Relaxed crystal structures

YGaSe2 (R-3m), relaxed in r2SCAN+rVV10:
{"group": "R-3m", "cell": {"a": 4.09, "c": 21.554}, "sites": [["Ga", "3a", 0, 0, 0], ["Y", "3b", 0, 0, 0.5], ["Se", "6c", 0, 0, 0.2421]]}

YGaHf2Se6 (P-31m), relaxed in r2SCAN+rVV10:
{"group": "P-31m", "cell": {"a": 6.737, "c": 6.708}, "sites": [["Y", "1a", 0, 0, 0], ["Ga", "1b", 0, 0, 0.5], ["Hf", "2c", "1/3", "2/3", 0], ["Se", "6k", 0.3564, 0, 0.2328]]}

YGaSe2 (R-3m), relaxed in r2SCAN:
{"group": "R-3m", "cell": {"a": 4.116, "c": 21.704}, "sites": [["Ga", "3a", 0, 0, 0], ["Y", "3b", 0, 0, 0.5], ["Se", "6c", 0, 0, 0.2413]]}

NaY2GaSe4 (C2/m), relaxed in r2SCAN+rVV10:
{"group": "C2/m", "cell": {"a": 14.276, "b": 4.1, "c": 7.107, "beta": 99.45}, "sites": [["Ga", "2a", 0, 0, 0], ["Na", "2d", 0, 0.5, 0.5], ["Y", "4i", 0.7478, 0, 0.2494], ["Se", "4i", 0.3635, 0, 0.1226], ["Se", "4i", 0.8657, 0, 0.6196]]}

Li2LaGaSe4 (I-42m), relaxed in r2SCAN+rVV10:
{"group": "I-42m", "cell": {"a": 6.892, "c": 7.627}, "sites": [["La", "2a", 0, 0, 0], ["Ga", "2b", 0, 0, 0.5], ["Li", "4d", 0, 0.5, 0.25], ["Se", "8i", 0.296, 0.296, 0.1747]]}

LaCu2GaSe4 (I-42m), relaxed in r2SCAN+rVV10:
{"group": "I-42m", "cell": {"a": 6.714, "c": 7.793}, "sites": [["La", "2a", 0, 0, 0], ["Ga", "2b", 0, 0, 0.5], ["Cu", "4d", 0, 0.5, 0.25], ["Se", "8i", 0.2934, 0.2934, 0.1736]]}

Cu2GaAlSe4 (I-4), relaxed in r2SCAN+rVV10:
{"group": "I-4", "cell": {"a": 5.579, "c": 11.021}, "sites": [["Cu", "2a", 0, 0, 0], ["Cu", "2c", 0, 0.5, 0.25], ["Ga", "2b", 0, 0, 0.5], ["Al", "2d", 0, 0.5, 0.75], ["Se", "8g", 0.2486, 0.2485, 0.1258]]}
